Relaxed structures from a DFT study of F on Te's site at the intrinsic stacking fault on (111) in CdTe (F-43m)

They can include metastable forms and reference structures, such as a clean host or a free molecule. Learned potentials proposed many of the starting structures, and made any amorphous part.

A guest at one site (Cd60FTe59, charge +1), relaxed in r2SCAN:
120
Lattice="13.9106 -8.0313 0 0 16.0625 0 0 0 18.9464" pbc="T T T"
Cd 4.61 -0.036 0.016
Cd 9.293 -0.012 0.021
Cd 6.973 4.057 0.016
Cd 9.286 8.044 0.003
Cd 2.314 12.029 0.003
Cd 2.307 4.021 0.057
Te 11.583 -4.016 2.832
Te 0.009 0.002 2.814
Te 4.64 0.004 2.848
Te 9.276 -0.002 2.845
Te 13.906 0.007 2.832
Te 6.953 4.01 2.848
Te 11.599 4.021 2.826
Te 4.639 8.022 2.814
Te 9.28 8.032 2.836
Te 2.321 12.04 2.836
Te 6.954 12.038 2.826
Te 2.313 4.018 2.879
Cd 13.894 -5.362 3.773
Cd 6.957 -1.352 3.77
Cd 11.599 -1.343 3.775
Cd 4.634 2.678 3.802
Cd 9.286 2.682 3.77
Cd 2.316 6.711 3.773
Cd 6.958 6.698 3.766
Cd 11.604 6.697 3.769
Cd -0.001 10.712 3.782
Cd 4.639 10.695 3.769
Cd 9.27 10.707 3.782
Cd 2.315 14.718 3.766
Te 13.892 -5.352 6.611
Te 6.955 -1.352 6.614
Te 11.581 -1.333 6.613
Te 9.285 2.683 6.614
Te 2.307 6.707 6.611
Te 6.962 6.699 6.607
Te 11.6 6.694 6.613
Te 0.001 10.718 6.622
Te 4.639 10.7 6.613
Te 9.265 10.703 6.622
Te 2.317 14.715 6.607
Te 4.636 2.677 6.66
Cd 13.9 -2.672 7.534
Cd 2.285 1.324 7.535
Cd 6.984 1.322 7.538
Cd 4.633 5.391 7.535
Cd 9.278 5.363 7.549
Cd 4.632 13.376 7.549
Cd 9.276 -2.686 7.561
Cd 11.602 1.341 7.561
Cd 2.316 9.381 7.565
Cd 6.951 9.366 7.577
Cd 11.581 9.366 7.565
Cd 0.001 13.391 7.577
Te 9.279 -2.691 10.411
Te 13.878 -2.659 10.383
Te 2.239 1.306 10.406
Te 7 1.312 10.416
Te 11.606 1.341 10.411
Te 4.625 5.439 10.406
Te 9.287 5.373 10.403
Te 2.313 9.375 10.411
Te 6.949 9.35 10.427
Te 11.585 9.372 10.411
Te 0.014 13.4 10.427
Te 4.627 13.364 10.404
Cd 4.61 2.693 10.686
Cd 6.948 -1.388 11.327
Cd 9.313 2.708 11.327
Cd 13.862 -5.303 11.365
Cd 11.575 -1.329 11.378
Cd 2.249 6.709 11.365
Cd 6.995 6.69 11.413
Cd 11.607 6.705 11.374
Cd 0.006 10.722 11.371
Cd 4.634 10.689 11.374
Cd 9.265 10.696 11.371
Cd 2.341 14.69 11.413
Te 13.902 -5.305 14.198
Te 6.927 -1.403 14.183
Te 11.536 -1.306 14.218
Te 2.379 -1.141 14.241
Te 9.315 2.734 14.183
Te 6.815 6.541 14.241
Te 2.271 6.675 14.198
Te 11.586 6.689 14.215
Te 9.242 10.635 14.214
Te 4.637 10.715 14.215
Te 0.047 10.772 14.213
F 3.969 3.062 14.722
Cd 6.907 9.266 15.146
Cd 0.065 13.479 15.146
Cd 11.608 -6.697 15.157
Cd 9.262 -2.753 15.15
Cd 13.844 -2.639 15.169
Cd 11.652 1.386 15.15
Cd 2.384 1.595 15.188
Cd 4.447 5.169 15.189
Cd 9.24 5.414 15.192
Cd 2.33 9.358 15.157
Cd 4.567 13.385 15.191
Cd 7.473 1.039 15.359
Te 11.601 -6.685 17.991
Te 9.269 -2.679 17.987
Te 11.591 1.343 17.987
Te 2.346 1.368 18.003
Te 4.625 5.315 18.003
Te 0.001 5.353 18.005
Te 9.292 5.361 18.014
Te 6.956 9.345 17.982
Te 2.316 9.358 17.991
Te 0.022 13.397 17.982
Te 4.64 13.365 18.014
Te 6.945 1.344 18.054
Cd 11.592 -4.01 18.943
Cd 0.012 0.011 18.92
Cd 13.906 -0.003 18.943
Cd 11.622 4.018 18.936
Cd 4.634 8.014 18.92
Cd 6.968 12.019 18.936

A guest at one site (Cd60FTe59, charge +1), relaxed in r2SCAN:
120
Lattice="13.9106 -8.0313 0 0 16.0625 0 0 0 18.9464" pbc="T T T"
Te 6.963 -4.001 2.837
Te 11.6 -4.029 2.837
Te 4.637 -0.067 2.793
Te 9.298 -0.014 2.81
Te 2.26 4.05 2.793
Te 7.014 4.05 2.793
Te 11.583 4.002 2.837
Te 0.016 8.031 2.837
Te 9.257 8.031 2.837
Te 13.886 8.017 2.81
Te 4.637 8.06 2.81
Te 2.31 12.061 2.837
Cd 4.637 2.677 3.069
Cd 9.273 -5.354 3.793
Cd 13.893 -5.397 3.787
Cd 11.614 -1.351 3.771
Cd 7.001 -1.332 3.786
Cd 9.291 2.634 3.786
Cd 2.347 6.73 3.787
Cd 6.927 6.729 3.787
Cd 11.57 6.68 3.771
Cd 0 10.709 3.793
Cd 4.637 10.734 3.771
Cd 2.272 14.731 3.787
Te 9.274 -5.354 6.632
Te 11.565 -1.323 6.607
Te 2.399 -1.204 6.622
Te 6.874 -1.205 6.621
Te 0.156 2.681 6.622
Te 9.117 2.681 6.621
Te 2.393 6.556 6.622
Te 6.879 6.555 6.622
Te 11.619 6.708 6.607
Te 0 10.709 6.633
Te 4.637 10.678 6.607
F 4.637 2.677 7.343
Cd 11.667 -6.659 7.543
Cd 13.884 -2.662 7.547
Cd 9.206 -2.629 7.542
Cd 11.517 1.373 7.542
Cd 9.299 5.37 7.547
Cd 2.326 9.289 7.543
Cd 6.947 9.288 7.543
Cd 0.067 13.434 7.543
Cd 4.636 13.356 7.547
Cd 2.557 1.477 7.644
Cd 6.718 1.476 7.645
Cd 4.636 5.079 7.644
Te 11.606 -6.682 10.384
Te 9.257 -2.67 10.384
Te 13.895 -2.668 10.39
Te 11.577 1.349 10.384
Te 2.362 1.364 10.446
Te 6.91 1.365 10.446
Te 4.637 5.304 10.446
Te 9.289 5.363 10.39
Te 2.316 9.352 10.384
Te 6.957 9.352 10.384
Te 0.016 13.393 10.384
Te 4.637 13.368 10.39
Cd 9.273 -5.354 11.327
Cd 13.908 -5.337 11.348
Cd 6.942 -1.348 11.348
Cd 11.574 -1.328 11.341
Cd 9.275 2.693 11.348
Cd 2.303 6.686 11.348
Cd 6.971 6.686 11.349
Cd 11.61 6.704 11.341
Cd 0 10.709 11.327
Cd 4.636 10.687 11.341
Cd 2.331 14.714 11.349
Cd 4.635 2.678 11.502
Te 9.273 -5.354 14.173
Te 2.317 -1.339 14.192
Te 6.956 -1.339 14.191
Te 11.585 -1.334 14.183
Te -0.001 2.677 14.191
Te 9.274 2.676 14.191
Te 2.318 6.694 14.191
Te 6.955 6.693 14.191
Te 11.599 6.697 14.183
Te 0 10.709 14.173
Te 4.637 10.7 14.183
Te 4.637 2.677 14.305
Cd 9.275 -2.684 15.133
Cd 13.903 -2.673 15.121
Cd 11.598 1.341 15.133
Cd 13.909 5.348 15.133
Cd 9.281 5.358 15.121
Cd 2.313 9.375 15.133
Cd 6.96 9.375 15.133
Cd 11.585 9.372 15.133
Cd 4.637 13.377 15.121
Cd 2.294 1.325 15.162
Cd 6.979 1.325 15.162
Cd 4.636 5.382 15.162
Te 9.278 -2.684 17.977
Te 13.885 -2.662 17.965
Te 2.31 1.335 18.001
Te 6.962 1.334 18.001
Te 11.6 1.338 17.977
Te 13.905 5.347 17.977
Te 4.636 5.363 18.001
Te 9.299 5.369 17.965
Te 2.314 9.378 17.977
Te 6.958 9.378 17.977
Te 11.583 9.369 17.977
Te 4.637 13.356 17.965
Cd 6.964 -4.012 18.936
Cd 11.59 -4.026 18.936
Cd 4.636 -0.037 18.873
Cd 9.289 -0.009 18.911
Cd 2.286 4.035 18.873
Cd 6.987 4.035 18.873
Cd 11.593 4.006 18.936
Cd 0.007 8.038 18.936
Cd 4.636 8.05 18.911
Cd 9.265 8.038 18.936
Cd 13.894 8.022 18.911
Cd 2.309 12.051 18.936

A guest at one site (Cd60FTe59, charge +1), relaxed in r2SCAN:
120
Lattice="13.9106 -8.0313 0 0 16.0625 0 0 0 18.9464" pbc="T T T"
Cd 6.943 4.01 0.01
Cd 4.64 0.048 0.098
Cd 2.361 3.996 0.097
Te 6.969 -4.003 2.83
Te 11.622 -4.008 2.827
Te 9.282 -0.006 2.832
Te 11.637 4.025 2.815
Te 0.018 8.038 2.83
Te 4.635 8.042 2.832
Te 13.903 8.027 2.815
Te 9.304 8.066 2.814
Te 2.339 12.07 2.827
Te 7.012 4.049 2.873
Te 4.655 0.109 2.977
Te 2.421 3.977 2.977
Cd 2.317 -1.31 3.738
Cd 0.023 2.662 3.737
Cd 9.341 2.676 3.736
Cd 6.988 6.752 3.736
Cd 9.295 -5.327 3.782
Cd 6.962 -1.343 3.781
Cd 11.61 -1.331 3.766
Cd 2.318 6.701 3.782
Cd 11.587 6.69 3.779
Cd 0.034 10.714 3.782
Cd 4.652 10.721 3.766
Cd 4.795 2.769 4.026
F 5.235 3.023 6.386
Te 9.192 -5.308 6.624
Te 13.831 -5.329 6.598
Te 11.576 -1.363 6.61
Te 6.87 -1.202 6.622
Te 13.909 2.584 6.624
Te 9.272 2.722 6.575
Te 2.394 6.552 6.622
Te 6.992 6.669 6.576
Te 11.628 6.714 6.619
Te 4.608 10.707 6.61
Te 2.3 14.644 6.598
Cd 6.855 1.556 7.408
Cd 4.774 5.158 7.408
Cd 13.904 -2.656 7.61
Cd 9.202 -2.603 7.573
Cd 11.547 1.301 7.576
Cd 13.887 5.252 7.575
Cd 9.324 5.384 7.565
Cd 2.347 9.272 7.573
Cd 6.9 9.35 7.576
Cd 11.492 9.401 7.575
Cd 4.651 13.37 7.61
Cd 1.715 0.991 7.818
Te 6.871 1.366 10.271
Te 4.618 5.27 10.271
Te 9.235 -2.675 10.412
Te 13.88 -2.695 10.435
Te 11.542 1.321 10.413
Te 9.254 5.343 10.399
Te 13.88 5.327 10.416
Te 2.301 9.336 10.412
Te 6.915 9.336 10.412
Te 11.553 9.358 10.416
Te 4.606 13.369 10.435
Te 2.279 1.316 10.503
Cd 6.919 -1.308 11.325
Cd 9.202 2.659 11.322
Cd 2.326 6.646 11.325
Cd 6.904 6.641 11.323
Cd 13.845 -5.359 11.416
Cd 11.558 -1.348 11.386
Cd 13.878 2.641 11.359
Cd 4.647 2.685 11.409
Cd 11.564 6.677 11.377
Cd 4.611 10.684 11.385
Cd 9.226 10.699 11.359
Cd 2.281 14.67 11.416
Te 13.89 -5.361 14.247
Te 11.598 -1.361 14.226
Te 6.942 -1.324 14.178
Te 4.613 2.664 14.228
Te 9.238 2.658 14.174
Te 13.891 2.656 14.199
Te 2.324 6.675 14.178
Te 6.92 6.672 14.175
Te 11.565 6.678 14.214
Te 4.62 10.725 14.226
Te 9.246 10.703 14.199
Te 2.301 14.71 14.247
Cd 9.254 -2.677 15.137
Cd 11.562 1.328 15.137
Cd 9.236 5.333 15.14
Cd 2.308 9.354 15.137
Cd 6.931 9.35 15.137
Cd 4.643 -2.658 15.192
Cd 2.294 1.325 15.189
Cd 6.94 1.33 15.179
Cd 4.621 5.346 15.179
Cd 13.883 5.33 15.152
Cd 0.019 5.351 15.192
Cd 11.556 9.359 15.151
Te 11.586 -6.69 17.988
Te 9.278 -2.68 17.981
Te 4.645 -2.627 18.042
Te 2.326 1.343 18.036
Te 6.953 1.336 18.021
Te 11.592 1.333 17.981
Te 0.047 5.337 18.042
Te 9.257 5.345 17.991
Te 4.633 5.355 18.021
Te 2.318 9.375 17.981
Te 6.95 9.373 17.982
Te -0.001 13.38 17.988
Cd 6.959 -4.012 18.929
Cd 11.6 -4.01 18.925
Cd 9.284 -0.009 18.935
Cd 11.589 4.012 18.916
Cd 0.005 8.033 18.929
Cd 4.634 8.045 18.935
Cd 9.269 8.031 18.916
Cd 13.901 8.026 18.916
Cd 2.327 12.052 18.925

A guest at one site (Cd60FTe59, charge +1), relaxed in r2SCAN:
120
Lattice="13.9106 -8.0313 0 0 16.0625 0 0 0 18.9464" pbc="T T T"
Cd 2.328 4.028 0.005
Cd 6.945 4.029 0.004
Cd 4.637 0.069 0.108
Te 13.903 -8.028 2.815
Te 6.944 -3.976 2.827
Te 11.594 -3.989 2.82
Te 9.28 0.002 2.816
Te 13.89 0.053 2.806
Te 11.589 4.043 2.819
Te 4.636 8.053 2.825
Te 9.294 8.084 2.806
Te 2.328 12.087 2.827
Te 2.304 4.061 2.856
Te 6.969 4.061 2.856
Te 4.636 0.179 2.977
Cd 13.903 -5.356 3.714
Cd 2.334 -1.291 3.728
Cd 6.939 -1.291 3.728
Cd 9.28 2.675 3.714
Cd 2.283 6.754 3.741
Cd 6.99 6.754 3.74
Cd 9.269 -5.308 3.761
Cd 11.607 -1.319 3.77
Cd 11.576 6.712 3.77
Cd 4.636 10.728 3.76
Cd 0.004 10.755 3.761
Cd 4.637 2.9 3.941
F 4.636 3.431 6.086
Te 13.858 -5.314 6.577
Te 6.937 -1.397 6.594
Te 11.569 -1.344 6.613
Te 9.325 2.718 6.577
Te 2.295 6.67 6.578
Te 6.978 6.669 6.578
Te 11.614 6.687 6.613
Te 0.031 10.678 6.604
Te 4.636 10.707 6.607
Te 9.241 10.678 6.604
Te 2.336 14.666 6.595
Cd 4.636 5.271 7.306
Cd 9.277 -2.729 7.573
Cd 13.891 -2.643 7.598
Cd 11.628 1.334 7.561
Cd 13.906 5.302 7.573
Cd 9.293 5.388 7.598
Cd 2.35 9.337 7.575
Cd 6.922 9.336 7.575
Cd 11.555 9.365 7.561
Cd 4.636 13.343 7.651
Cd 1.79 1.045 7.772
Cd 7.483 1.045 7.771
Te 4.637 5.293 10.202
Te 9.276 -2.699 10.414
Te 11.593 1.32 10.403
Te -0.001 5.336 10.422
Te 9.274 5.335 10.422
Te 13.908 5.332 10.414
Te 2.329 9.341 10.411
Te 6.944 9.341 10.411
Te 11.592 9.351 10.403
Te 2.311 1.312 10.477
Te 6.962 1.312 10.477
Te 4.637 13.368 10.464
Cd 2.363 6.642 11.306
Cd 6.91 6.643 11.305
Cd 13.879 -5.36 11.399
Cd 6.97 -1.389 11.42
Cd 11.591 -1.352 11.376
Cd 4.636 2.731 11.356
Cd 9.305 2.671 11.399
Cd 11.592 6.68 11.375
Cd 0.007 10.679 11.364
Cd 4.637 10.678 11.392
Cd 9.267 10.679 11.364
Cd 2.303 14.673 11.42
Te 6.958 -1.349 14.247
Te 11.598 -1.348 14.212
Te 0.002 2.673 14.228
Te 4.637 2.671 14.187
Te 9.271 2.673 14.228
Te 2.34 6.678 14.157
Te 6.934 6.678 14.157
Te 11.586 6.684 14.211
Te 0.004 10.695 14.201
Te 4.637 10.724 14.23
Te 9.27 10.695 14.201
Te 2.315 14.714 14.247
Cd 0.023 5.362 15.146
Cd 9.25 5.362 15.145
Cd 2.325 9.35 15.135
Cd 6.948 9.35 15.135
Cd 4.637 -2.67 15.216
Cd 9.287 -2.696 15.16
Cd 2.323 1.335 15.168
Cd 6.951 1.335 15.168
Cd 11.597 1.331 15.151
Cd 4.637 5.348 15.157
Cd 13.897 5.335 15.159
Cd 11.587 9.362 15.151
Te 11.596 -6.677 17.986
Te 9.276 -2.673 17.995
Te 2.329 1.354 18.012
Te 6.945 1.354 18.012
Te 11.587 1.354 17.986
Te 0.017 5.369 17.989
Te 4.636 5.368 17.994
Te 9.256 5.369 17.988
Te 13.908 5.358 17.994
Te 2.322 9.384 17.977
Te 6.951 9.384 17.977
Te 4.636 -2.611 18.059
Cd 6.95 -4.005 18.927
Cd 11.604 -3.998 18.921
Cd -0.001 0.009 18.915
Cd 9.273 0.008 18.915
Cd 11.58 4.033 18.921
Cd 0 8.051 18.913
Cd 4.637 8.05 18.93
Cd 9.273 8.051 18.912
Cd 2.323 12.058 18.928

A guest at one site (Cd60FTe59, charge +1), relaxed in r2SCAN:
120
Lattice="13.9106 -8.0313 0 0 16.0625 0 0 0 18.9464" pbc="T T T"
Cd 9.265 8.035 0.001
Cd 2.311 12.053 0.001
Te 11.577 -4.019 2.832
Te 4.632 -0.059 2.825
Te 9.307 -0.019 2.796
Te 13.906 0.015 2.832
Te 7.004 4.049 2.825
Te 11.593 4.019 2.829
Te 2.251 4.055 2.826
Te 9.249 8.023 2.845
Te 13.889 8.019 2.823
Te 4.637 8.057 2.823
Te 6.953 12.045 2.829
Te 2.314 12.073 2.846
Cd 4.624 2.685 3.151
Cd 7.012 -1.339 3.736
Cd 9.303 2.629 3.736
Cd 13.865 -5.39 3.776
Cd 11.616 -1.352 3.792
Cd 6.925 6.733 3.826
Cd 11.568 6.692 3.785
Cd 2.327 6.751 3.776
Cd 0.002 10.72 3.787
Cd 4.626 10.73 3.785
Cd 9.265 10.702 3.787
Cd 2.269 14.73 3.826
Te 13.904 -5.31 6.605
Te 6.934 -1.396 6.588
Te 11.534 -1.305 6.624
Te 9.313 2.724 6.588
Te 2.277 6.676 6.605
Te 11.587 6.687 6.622
Te 9.242 10.632 6.625
Te 4.639 10.716 6.622
Te 0.05 10.774 6.625
Te 2.38 -1.141 6.652
Te 6.815 6.54 6.652
F 3.97 3.062 7.165
Cd 11.61 -6.7 7.57
Cd 9.261 -2.756 7.562
Cd 13.843 -2.638 7.563
Cd 11.654 1.389 7.562
Cd 2.38 1.592 7.613
Cd 4.448 5.174 7.613
Cd 9.244 5.406 7.601
Cd 6.904 9.264 7.563
Cd 2.334 9.358 7.57
Cd 4.577 13.386 7.601
Cd 0.066 13.483 7.563
Cd 7.477 1.037 7.79
Te 11.603 -6.689 10.408
Te 9.275 -2.684 10.403
Te 13.908 -2.676 10.404
Te 2.33 1.347 10.426
Te 11.598 1.341 10.403
Te 4.635 5.339 10.426
Te 9.282 5.354 10.429
Te 2.321 9.358 10.408
Te 6.954 9.355 10.403
Te 0.012 13.393 10.403
Te 4.641 13.378 10.429
Te 6.949 1.342 10.486
Cd 6.965 -1.368 11.393
Cd 11.594 -1.34 11.357
Cd 0.001 2.687 11.372
Cd 4.588 2.705 11.419
Cd 9.304 2.683 11.393
Cd 2.311 6.687 11.372
Cd 6.962 6.692 11.371
Cd 11.608 6.702 11.364
Cd 0.01 10.712 11.353
Cd 4.637 10.69 11.364
Cd 9.275 10.697 11.352
Cd 2.323 14.718 11.371
Te 2.32 -1.331 14.21
Te 6.959 -1.347 14.225
Te 11.589 -1.336 14.197
Te 0.001 2.676 14.213
Te 4.649 2.67 14.243
Te 9.283 2.678 14.225
Te 2.32 6.692 14.213
Te 6.95 6.688 14.21
Te 11.599 6.694 14.204
Te 0.009 10.711 14.195
Te 4.639 10.702 14.204
Te 9.276 10.699 14.195
Cd 9.283 -2.693 15.145
Cd 13.905 -2.674 15.14
Cd 11.611 1.338 15.145
Cd 9.278 5.364 15.142
Cd 6.959 9.368 15.147
Cd 0.003 13.383 15.147
Cd 4.631 13.377 15.142
Cd 2.315 1.34 15.164
Cd 6.973 1.328 15.165
Cd 4.634 5.357 15.164
Cd 2.319 9.372 15.154
Cd 11.591 9.368 15.154
Te 9.273 -2.685 17.984
Te 13.889 -2.664 17.983
Te 2.317 1.342 18.007
Te 6.951 1.341 18.006
Te 11.599 1.344 17.984
Te 4.633 5.354 18.007
Te 9.29 5.366 17.984
Te 2.316 9.378 17.997
Te 6.957 9.369 17.988
Te 11.584 9.368 17.996
Te 0.001 13.385 17.988
Te 4.635 13.366 17.984
Cd 11.586 -4.02 18.936
Cd 4.633 -0.029 18.904
Cd 9.282 -0.005 18.894
Cd 2.288 4.034 18.908
Cd 6.979 4.034 18.903
Cd 11.598 4.015 18.932
Cd 0.001 8.04 18.936
Cd 4.636 8.041 18.923
Cd 13.902 8.028 18.923
Cd 6.959 12.043 18.932

A guest at one site (Cd60FTe59, charge +1), relaxed in r2SCAN:
120
Lattice="13.9106 -8.0313 0 0 16.0625 0 0 0 18.9464" pbc="T T T"
Cd 0.239 0.139 0.061
Cd 4.398 0.137 0.062
Cd 2.317 3.738 0.061
Te 11.586 -4.012 2.821
Te 9.258 0.017 2.804
Te 13.902 -0.021 2.804
Te 6.961 4.019 2.821
Te 11.613 4.02 2.804
Te 4.644 8.01 2.804
Te 9.287 8.048 2.804
Te 2.318 12.04 2.821
Te 6.933 12.051 2.804
Te 0.049 0.028 2.859
Te 4.586 0.029 2.86
Te 2.318 3.959 2.859
Cd 6.946 -1.333 3.731
Cd 2.318 6.684 3.732
Cd 11.599 6.697 3.732
Cd 9.259 -5.339 3.759
Cd 13.88 -5.337 3.833
Cd 11.571 -1.334 3.759
Cd 4.666 2.696 3.833
Cd 9.288 2.692 3.76
Cd 6.975 6.698 3.759
Cd 0.005 10.689 3.759
Cd 4.631 10.688 3.76
Cd 2.317 14.689 3.833
Te 9.261 -5.348 6.597
Te 6.952 -1.337 6.576
Te 11.58 -1.331 6.597
Te 9.285 2.683 6.597
Te 13.909 2.664 6.597
Te 2.318 6.69 6.577
Te 6.965 6.7 6.597
Te 11.594 6.694 6.577
Te 4.637 10.695 6.597
Te 13.903 -5.35 6.654
Te 4.643 2.681 6.654
Te 2.318 14.716 6.654
Cd 9.267 -2.674 7.55
Cd 13.904 -2.651 7.544
Cd 6.98 1.33 7.544
Cd 13.891 5.337 7.544
Cd 4.641 5.379 7.544
Cd 11.567 9.362 7.544
Cd 4.656 13.368 7.544
Cd 2.317 1.339 7.575
Cd 11.591 1.339 7.563
Cd 9.278 5.358 7.55
Cd 2.318 9.363 7.55
Cd 6.955 9.37 7.563
Te 9.28 -2.681 10.4
Te 13.908 -2.652 10.389
Te 2.318 1.339 10.438
Te 6.977 1.328 10.389
Te 11.591 1.339 10.411
Te 9.265 5.35 10.4
Te 13.889 5.34 10.389
Te 4.638 5.379 10.389
Te 2.318 9.379 10.4
Te 6.954 9.37 10.411
Te 11.569 9.359 10.389
Te 4.656 13.371 10.389
Cd 13.87 -5.331 11.288
Cd 6.964 -1.344 11.34
Cd 4.676 2.701 11.288
Cd 2.317 6.704 11.34
Cd 11.582 6.687 11.34
Cd 2.318 14.678 11.288
Cd 11.587 -1.334 11.363
Cd 9.278 2.678 11.364
Cd 13.908 2.672 11.363
Cd 6.958 6.697 11.363
Cd 4.638 10.703 11.364
Cd 9.267 10.71 11.363
Te 13.843 -5.316 14.16
Te 6.977 -1.351 14.189
Te 11.605 -1.339 14.215
Te 4.703 2.716 14.16
Te 9.265 2.666 14.216
Te 13.903 2.689 14.215
Te 2.318 6.718 14.189
Te 6.941 6.692 14.215
Te 11.57 6.68 14.189
Te 4.642 10.721 14.216
Te 9.28 10.697 14.215
Te 2.317 14.647 14.16
Cd 2.318 1.339 14.363
Cd 4.679 -2.671 15.164
Cd 9.293 -2.689 15.153
Cd 6.971 1.298 15.164
Cd 11.591 1.338 15.168
Cd 9.253 5.343 15.153
Cd 0.026 5.389 15.164
Cd 4.61 5.389 15.165
Cd 13.867 5.359 15.165
Cd 11.574 9.33 15.165
Cd 2.318 9.393 15.153
Cd 6.955 9.37 15.168
Te 11.746 -6.689 17.999
Te 9.249 -2.663 17.99
Te 4.556 -2.546 17.998
Te 6.8 1.343 17.999
Te 11.592 1.338 18.007
Te 0.073 5.219 17.999
Te 4.562 5.218 17.999
Te 9.297 5.368 17.99
Te 2.318 9.342 17.99
Te 6.955 9.37 18.007
Te 0.079 13.518 17.999
F 2.317 1.339 18.713
Cd 6.889 -3.97 18.915
Cd 11.57 -4.003 18.928
Cd 9.2 0.035 18.915
Cd 6.976 4.029 18.928
Cd 11.657 4.061 18.915
Cd 0.006 7.952 18.915
Cd 4.63 7.952 18.915
Cd 9.345 8.065 18.915
Cd 2.317 12.022 18.928

A guest at one site (Cd60FTe59, charge +1), relaxed in r2SCAN:
120
Lattice="13.9106 -8.0313 0 0 16.0625 0 0 0 18.9464" pbc="T T T"
Cd 11.585 -3.984 0.028
Cd 9.227 -0.028 0.004
Cd 11.566 3.916 0.005
Cd 7.003 4.044 0.01
Cd 4.589 8.006 0.004
Cd 9.174 8.059 0.004
Cd 2.342 12.026 0.028
Cd 13.308 7.684 0.229
Te 4.535 0.041 2.692
Te 2.303 3.908 2.692
Te 11.545 -4.017 2.848
Te 9.224 -0.008 2.835
Te 13.884 -0.044 2.829
Te 6.932 4.003 2.839
Te 11.571 3.996 2.842
Te 4.604 7.993 2.836
Te 9.246 8.023 2.842
Te 2.293 12.008 2.849
Te 6.903 12.046 2.829
Te 13.876 8.012 2.909
Cd 6.859 -1.316 3.714
Cd 2.289 6.599 3.714
Cd 13.874 -5.323 3.772
Cd 11.547 -1.338 3.799
Cd 13.878 2.635 3.791
Cd 4.612 2.664 3.791
Cd 9.246 2.665 3.794
Cd 6.931 6.675 3.793
Cd 11.532 6.659 3.845
Cd 4.615 10.67 3.799
Cd 9.221 10.702 3.791
Cd 2.326 14.677 3.772
Te 13.904 -5.362 6.607
Te 6.903 -1.336 6.57
Te 11.578 -1.348 6.632
Te 4.621 2.668 6.617
Te 9.258 2.664 6.628
Te 13.901 2.669 6.626
Te 2.295 6.646 6.57
Te 6.936 6.686 6.628
Te 4.621 10.701 6.633
Te 9.262 10.705 6.626
Te 2.309 14.723 6.607
Te 11.58 6.686 6.669
Cd 9.229 -2.665 7.539
Cd 2.306 9.325 7.539
Cd 11.588 -6.682 7.593
Cd 13.896 -2.695 7.593
Cd 2.306 1.332 7.57
Cd 6.939 1.323 7.573
Cd 11.582 1.332 7.573
Cd 4.615 5.348 7.574
Cd 9.248 5.34 7.578
Cd 6.944 9.365 7.573
Cd 0.007 13.377 7.593
Cd 4.614 13.382 7.593
Te 11.622 -6.67 10.447
Te 4.609 -2.66 10.444
Te 9.263 -2.67 10.391
Te 2.321 1.341 10.424
Te 6.949 1.339 10.422
Te 11.601 1.335 10.416
Te 0 5.322 10.444
Te 4.634 5.35 10.422
Te 9.274 5.355 10.417
Te 2.318 9.357 10.391
Te 6.956 9.38 10.416
Te 0.034 13.401 10.447
Cd 11.588 -1.347 11.348
Cd 9.28 2.673 11.348
Cd 6.955 6.701 11.348
Cd 11.597 6.696 11.337
Cd 4.627 10.71 11.348
Cd 9.277 -5.344 11.353
Cd 6.952 -1.343 11.361
Cd 4.629 2.673 11.376
Cd 2.312 6.693 11.361
Cd 0.01 10.707 11.353
Cd 2.323 -1.294 11.462
Cd 0.041 2.66 11.462
Te 9.302 -5.341 14.205
Te 6.96 -1.341 14.21
Te 11.606 -1.339 14.202
Te 4.693 2.71 14.244
Te 9.32 2.687 14.197
Te 2.319 6.699 14.21
Te 6.987 6.728 14.197
Te 11.586 6.689 14.192
Te 0.025 10.727 14.205
Te 4.643 10.721 14.202
Te 2.333 -1.23 14.346
Te 0.101 2.636 14.346
Cd 9.285 -2.665 15.15
Cd 7.021 1.34 15.118
Cd 4.671 5.41 15.118
Cd 13.907 5.379 15.114
Cd 2.335 9.375 15.15
Cd 11.612 9.355 15.114
Cd 13.909 -2.672 15.153
Cd 11.628 1.339 15.153
Cd 9.271 5.353 15.161
Cd 6.974 9.401 15.153
Cd 4.64 13.382 15.153
Cd 2.475 1.429 15.395
F 2.913 1.682 17.75
Te 9.25 -2.695 17.992
Te 4.552 -2.54 17.994
Te 11.589 1.25 17.996
Te 6.948 1.387 17.957
Te 0.076 5.213 17.994
Te 4.674 5.325 17.957
Te 13.895 5.268 17.975
Te 9.305 5.373 18.002
Te 2.291 9.359 17.992
Te 6.876 9.412 17.996
Te 11.509 9.4 17.974
Cd 4.53 0.217 18.782
Cd 2.452 3.815 18.782
Cd 6.877 -3.948 18.941
Cd 0.018 7.931 18.941
